Relaxed surfaces of Ba3Sn2O7 (I4/mmm)

Miller indices refer to the conventional cell with roughly a = 4.1 Å, c = 21.5 Å. A slab's termination, or an adsorbate's site, needn't be the most stable one. Unless it was free, the lattice is the bulk crystal's, which may come from another functional.

A (001) slab (3 Ba, 7 O and 2 Sn atoms), relaxed in r2SCAN+rVV10:
12
Lattice="4.1327 0 0 0 4.1327 0 0 0 24.0513" pbc="T T F"
O 0 0 7.917
Ba 2.066 2.066 8.046
Sn 0 0 9.951
O 2.066 0 9.975
O 0 2.066 9.975
O 0 0 12.026
Ba 2.066 2.066 12.026
Sn 0 0 14.1
O 2.066 0 14.076
O 0 2.066 14.076
Ba 2.066 2.066 16.005
O 0 0 16.134

A (001) slab with CO added as an adsorbate (12 Ba, 1 C, 29 O and 8 Sn atoms), relaxed in r2SCAN+rVV10 with the first 28 atoms held:
50
Lattice="8.2654 0 0 0 8.2654 0 0 0 24.0513" pbc="T T F"
O 0 0 6.667
O 4.133 0 6.667
O 0 4.133 6.667
O 4.133 4.133 6.667
Ba 2.066 2.066 6.796
Ba 6.199 2.066 6.796
Ba 2.066 6.199 6.796
Ba 6.199 6.199 6.796
Sn 0 0 8.701
O 2.066 0 8.725
Sn 4.133 0 8.701
O 6.199 0 8.725
O 0 2.066 8.725
O 4.133 2.066 8.725
Sn 0 4.133 8.701
O 2.066 4.133 8.725
Sn 4.133 4.133 8.701
O 6.199 4.133 8.725
O 0 6.199 8.725
O 4.133 6.199 8.725
O 0 0 10.776
O 4.133 0 10.776
Ba 2.066 2.066 10.776
Ba 6.199 2.066 10.776
O 0 4.133 10.776
O 4.133 4.133 10.776
Ba 2.066 6.199 10.776
Ba 6.199 6.199 10.776
O 6.22 0 12.786
Sn 8.262 -0.001 12.792
O 4.125 2.066 12.814
O 2.062 4.133 12.791
Sn 4.126 4.133 12.838
O 6.198 4.132 12.827
O 4.125 6.198 12.816
O 2.042 -0.001 12.916
Sn 4.143 -0.001 12.851
O 0 2.04 12.888
Sn 0.002 4.132 12.878
O 8.264 6.225 12.89
Ba 2.131 2.092 14.847
Ba 6.128 2.094 14.833
Ba 2.132 6.168 14.847
Ba 6.131 6.172 14.836
O 4.21 0.001 14.856
O 7.969 0.001 14.933
O 0.018 4.128 14.892
O 4.109 4.131 14.876
C 0.003 8.26 16.294
O 1.227 8.264 16.539

A (001) slab with CO added as an adsorbate (12 Ba, 1 C, 29 O and 8 Sn atoms), relaxed in r2SCAN+rVV10 with the first 28 atoms held:
50
Lattice="8.2654 0 0 0 8.2654 0 0 0 24.0513" pbc="T T F"
O 0 0 6.667
O 4.133 0 6.667
O 0 4.133 6.667
O 4.133 4.133 6.667
Ba 2.066 2.066 6.796
Ba 6.199 2.066 6.796
Ba 2.066 6.199 6.796
Ba 6.199 6.199 6.796
Sn 0 0 8.701
O 2.066 0 8.725
Sn 4.133 0 8.701
O 6.199 0 8.725
O 0 2.066 8.725
O 4.133 2.066 8.725
Sn 0 4.133 8.701
O 2.066 4.133 8.725
Sn 4.133 4.133 8.701
O 6.199 4.133 8.725
O 0 6.199 8.725
O 4.133 6.199 8.725
O 0 0 10.776
O 4.133 0 10.776
Ba 2.066 2.066 10.776
Ba 6.199 2.066 10.776
O 0 4.133 10.776
O 4.133 4.133 10.776
Ba 2.066 6.199 10.776
Ba 6.199 6.199 10.776
O 2.073 0.003 12.844
O 4.133 2.06 12.831
O 8.263 2.067 12.822
Sn 0 4.134 12.843
O 2.066 4.126 12.818
O 6.199 4.134 12.822
O 4.132 6.204 12.836
O 8.261 6.2 12.821
Sn 4.132 8.265 12.837
O 6.193 8.264 12.832
Sn 0 0 12.855
Sn 4.132 4.132 12.85
Ba 2.048 2.098 14.769
Ba 6.206 2.08 14.776
Ba 2.059 6.182 14.789
Ba 6.217 6.181 14.764
O 4.167 0.022 14.891
O 8.258 0.004 14.883
O 0.003 4.133 14.877
O 4.134 4.129 14.877
C 3.487 7.995 16.885
O 3.829 0.676 17.439
